Relaxed crystal structures

YAlO3 (Pbcm), relaxed in r2SCAN:
{"group": "Pbcm", "cell": {"a": 5.231, "b": 5.245, "c": 14.782}, "sites": [["Y", "4c", 0.2465, 0.75, 0], ["Y", "4d", 0.2594, 0.8032, 0.25], ["Al", "8e", 0.2485, 0.2608, 0.1249], ["O", "4c", 0.3282, 0.25, 0], ["O", "4d", 0.1679, 0.2384, 0.25], ["O", "8e", 0.5392, 0.0473, 0.1461], ["O", "8e", 0.9649, 0.4716, 0.1045]]}

YAlO3 (Pbcm), relaxed in r2SCANh:
{"group": "Pbcm", "cell": {"a": 5.218, "b": 5.23, "c": 14.741}, "sites": [["Y", "4c", 0.2468, 0.75, 0], ["Y", "4d", 0.2591, 0.8026, 0.25], ["Al", "8e", 0.2485, 0.2607, 0.1249], ["O", "4c", 0.3271, 0.25, 0], ["O", "4d", 0.1691, 0.2389, 0.25], ["O", "8e", 0.5391, 0.0472, 0.1458], ["O", "8e", 0.965, 0.4717, 0.1048]]}

YAlO3 (C2/c), relaxed in r2SCAN:
{"group": "I2/a", "cell": {"a": 22.166, "b": 5.216, "c": 5.269, "beta": 90.41}, "sites": [["Y", "4e", 0.25, 0.0039, 0], ["Y", "8f", 0.0835, 0.9895, 0.0508], ["Al", "4b", 0, 0.5, 0], ["Al", "8f", 0.1667, 0.0017, 0.5087], ["O", "4e", 0.25, 0.5778, 0], ["O", "8f", 0.0149, 0.7072, 0.2932], ["O", "8f", 0.0831, 0.0834, 0.4823], ["O", "8f", 0.1526, 0.7106, 0.2948], ["O", "8f", 0.1804, 0.285, 0.7198]]}
